Relaxed point defects in SbNMg3 (Pm-3m)

Each is one defect in a periodic cell, named by the atoms that it adds and removes. Nearby atoms may have rearranged, and its site needn't be the most stable one. Unless it was free, the lattice is the bulk crystal's, which may come from another functional.

One interstitial H atom (HMg30N10Sb10, charge -1), loosely relaxed in r2SCAN+rVV10:
51
Lattice="-8.6676 0 -4.3338 0 -8.6676 -4.3338 -4.3338 0 8.6676" pbc="T T T"
Mg -6.517 -8.66 -6.492
N -6.54 -6.486 -6.488
Mg -8.666 -6.396 -6.502
H -8.664 -4.345 -6.495
Sb -4.316 -8.657 -4.341
Mg -6.528 -6.484 -4.304
Sb -4.324 -4.339 -4.324
Mg -6.53 -2.201 -4.303
Sb -8.664 -0.015 -4.326
Sb -8.658 -4.353 -4.014
Mg -2.134 -8.655 -2.172
N -10.835 -6.544 -2.166
Mg -4.308 -6.476 -2.173
N -2.12 -6.475 -2.181
Mg -10.83 -4.344 -2.17
Mg -2.069 -4.339 -2.195
Mg -4.314 -2.202 -2.171
Mg -8.671 -6.507 -2.112
N -6.485 -6.531 -2.142
Mg -6.503 -4.342 -2.107
Mg -8.666 -2.188 -2.109
N -6.488 -2.152 -2.141
Sb -4.313 -4.335 -0.087
Mg -10.876 -6.498 -0.008
Mg -6.497 -6.532 0
Mg -2.127 -6.492 0.008
Mg -10.869 -2.197 -0.007
Mg -6.499 -2.154 0.002
Mg -2.12 -2.19 0.008
Sb -8.676 -0.016 0.011
Sb -8.683 -4.353 0.075
N -6.508 -6.535 2.142
Mg -4.329 -6.503 2.108
Mg -6.494 -4.342 2.106
N -6.508 -2.154 2.143
Mg -4.323 -2.179 2.109
Mg -8.682 -6.481 2.172
Mg -10.923 -4.345 2.198
N -10.874 -2.211 2.181
Mg -8.686 -2.213 2.171
N -2.159 -2.145 2.167
Mg -10.864 -0.034 2.173
Mg -6.496 -0.009 2.165
Sb -4.341 -4.343 4.014
Mg -6.465 -6.489 4.303
Mg -6.465 -2.201 4.306
Sb -8.677 -0.03 4.332
Sb -4.321 -0.008 4.32
Mg -4.329 -2.293 6.506
N -6.456 -2.2 6.489
Mg -6.476 -0.026 6.494

One interstitial H atom (HMg60N20Sb20, charge +1), relaxed in r2SCAN+rVV10:
101
Lattice="4.3338 8.6676 8.6676 8.6676 -4.3338 8.6676 4.3338 8.6676 -8.6676" pbc="T T T"
Mg 6.491 6.429 -4.304
Mg 6.507 10.819 -4.264
Mg 4.329 6.499 -2.157
N 6.492 6.485 -2.154
Mg 8.66 6.494 -2.159
Mg 8.671 10.829 -2.151
Mg 6.501 4.316 -2.149
Mg 6.496 8.656 -2.149
N 6.499 10.828 -2.143
Mg 6.503 12.999 -2.15
Mg 2.064 2.264 -0.176
Sb 0.016 0.018 0.019
Sb 4.316 4.305 0.019
Sb 8.668 4.331 -0.001
Mg 6.498 6.497 0.006
Mg 10.821 6.498 -0.008
Sb 8.668 8.662 0.003
Mg 6.498 10.826 0.007
Mg 10.83 10.829 0.004
Sb 8.66 12.995 -0.001
H 2.726 1.601 1.592
N 2.132 2.198 2.213
N 6.562 2.182 2.185
Mg 8.69 2.161 2.166
N 10.836 2.161 2.168
Mg 10.825 4.329 2.166
Mg 6.562 4.353 2.175
Mg 4.338 6.508 2.168
N 6.502 6.502 2.17
Mg 8.666 6.511 2.168
N 10.816 6.497 2.168
Mg 12.94 6.489 2.162
Mg 6.497 8.665 2.163
Mg 10.825 8.662 2.168
N 6.495 10.828 2.161
Mg 8.663 10.827 2.165
N 10.834 10.818 2.17
Mg 10.833 12.967 2.169
Mg 8.644 15.101 2.173
N 10.814 15.099 2.188
Mg 2.065 -0.169 2.276
Mg 4.495 2.263 2.272
Sb 4.311 0.013 4.321
Sb 8.657 0 4.332
Mg 10.83 2.181 4.333
Sb 4.336 4.333 4.34
Sb 8.675 4.341 4.347
Sb 12.993 4.333 4.345
Mg 6.501 6.503 4.338
Mg 10.816 6.503 4.344
Sb 13.031 8.633 4.312
Sb 8.67 8.663 4.341
Mg 6.497 10.825 4.305
Mg 10.834 10.824 4.334
Sb 8.662 12.992 4.343
Sb 12.999 12.987 4.342
Mg 6.562 2.171 4.36
Mg 8.639 -2.165 6.431
Mg 10.828 0.019 6.435
N 6.48 10.845 6.43
N 6.489 -2.167 6.49
Mg 6.491 -0.002 6.502
N 6.504 2.163 6.511
Mg 8.671 2.171 6.516
N 10.834 2.171 6.499
Mg 6.5 4.333 6.51
Mg 10.823 4.341 6.515
Mg 4.333 6.503 6.507
N 6.495 6.503 6.507
Mg 8.654 6.503 6.509
N 10.818 6.515 6.522
Mg 12.995 6.502 6.524
Mg 6.49 8.668 6.486
Mg 10.829 8.668 6.508
Mg 8.662 10.83 6.483
N 10.837 10.819 6.5
Mg 13.006 10.829 6.504
N 15.172 10.833 6.507
Mg 15.16 13 6.5
Sb 8.667 -0.004 8.665
Mg 10.838 2.174 8.664
Sb 8.661 4.336 8.673
Sb 12.994 4.328 8.666
Mg 6.49 6.485 8.674
Mg 10.824 6.503 8.68
Sb 8.597 8.73 8.733
Sb 12.99 8.665 8.663
Mg 10.847 10.829 8.673
Mg 15.167 10.835 8.67
Mg 10.844 0.057 10.828
Mg 8.667 2.169 10.836
N 10.834 2.18 10.834
Mg 10.831 4.336 10.833
Mg 8.656 6.483 10.839
N 10.821 6.505 10.834
Mg 12.992 6.494 10.832
Mg 10.843 8.671 10.841
Mg 15.152 8.657 10.833
Mg 10.838 2.176 13.007
Sb 12.992 4.326 13
Mg 10.811 6.497 12.992

One interstitial H atom (HMg60N20Sb20, atomic moments summing to 0.4 μB), relaxed in r2SCAN+rVV10:
101
Lattice="4.3338 8.6676 8.6676 8.6676 -4.3338 8.6676 4.3338 8.6676 -8.6676" pbc="T T T"
Mg 6.5 6.5 -4.335
Sb 4.339 8.674 -4.333
Mg 6.493 10.84 -4.32
Mg 2.169 4.332 -2.208
Mg 6.499 4.336 -2.164
Mg 4.336 6.503 -2.171
N 6.5 6.501 -2.167
Mg 8.665 6.498 -2.169
Mg 6.502 8.665 -2.164
N 6.502 10.829 -2.152
Mg 8.667 10.835 -2.167
Mg 6.503 13 -2.126
Sb 0.003 0.005 -0.003
Mg 2.161 2.176 -0.015
Mg 6.492 2.177 0.011
Sb 4.33 4.339 -0.004
Sb 8.675 4.342 0.006
Mg 6.5 6.501 0.002
Mg 10.84 6.507 -0.013
Sb 8.674 8.663 -0.002
Mg 6.509 10.825 0.01
Sb 8.676 12.995 0.004
Mg 2.156 0.007 2.167
N 2.147 2.189 2.166
Mg 4.326 2.178 2.167
N 6.496 2.175 2.168
Mg 8.671 2.16 2.167
N 10.843 2.17 2.166
Mg 6.504 4.339 2.167
Mg 10.845 4.341 2.167
Mg 4.328 6.493 2.167
N 6.5 6.501 2.167
Mg 8.673 6.51 2.168
N 10.855 6.522 2.168
Mg 13.001 6.51 2.167
Mg 6.497 8.663 2.167
Mg 10.845 8.667 2.169
H 13.001 8.668 2.167
N 6.504 10.827 2.166
Mg 8.674 10.824 2.167
N 10.854 10.813 2.168
Mg 10.844 12.995 2.167
Mg 8.672 15.165 2.166
N 10.834 15.168 2.167
Sb 4.326 0.005 4.33
Sb 8.667 0.001 4.319
Mg 6.491 2.177 4.324
Mg 10.844 2.176 4.322
Sb 4.328 4.338 4.336
Sb 8.673 4.339 4.33
Mg 6.5 6.501 4.332
Mg 10.839 6.509 4.349
Sb 8.671 8.664 4.337
Mg 6.508 10.826 4.322
Mg 10.84 10.827 4.349
Sb 8.673 12.995 4.328
Sb 12.999 12.997 4.336
Sb 13 8.667 4.472
N 6.494 -2.169 6.485
Mg 8.666 -2.17 6.459
Mg 6.498 0.001 6.46
N 6.498 2.173 6.485
Mg 8.67 2.17 6.459
N 10.841 2.169 6.483
Mg 6.498 4.336 6.497
Mg 10.834 4.334 6.5
Mg 4.336 6.503 6.503
N 6.501 6.501 6.5
Mg 8.665 6.499 6.504
N 10.827 6.499 6.518
Mg 12.998 6.497 6.543
Mg 6.503 8.666 6.497
Mg 10.83 8.67 6.543
N 6.503 10.829 6.483
Mg 8.667 10.835 6.5
N 10.831 10.841 6.517
Mg 13.002 10.839 6.543
N 15.174 10.838 6.516
Mg 15.168 13.002 6.501
Sb 8.666 0.002 8.53
Mg 6.507 2.162 8.654
Mg 10.829 2.159 8.652
Sb 8.662 4.326 8.667
Sb 12.994 4.327 8.671
Mg 6.5 6.502 8.669
Mg 10.823 6.492 8.679
Sb 8.658 8.676 8.673
Sb 13.001 8.668 8.683
Mg 15.178 10.844 8.677
Mg 10.823 0.001 10.832
N 10.813 2.146 10.833
Mg 8.667 2.158 10.835
Mg 10.823 4.327 10.835
Mg 8.662 6.504 10.835
N 10.824 6.498 10.835
Mg 12.997 6.509 10.834
Mg 10.843 8.672 10.836
Mg 15.159 8.665 10.834
Mg 10.828 2.161 13.014
Sb 12.994 4.33 12.996
Mg 10.824 6.493 12.991
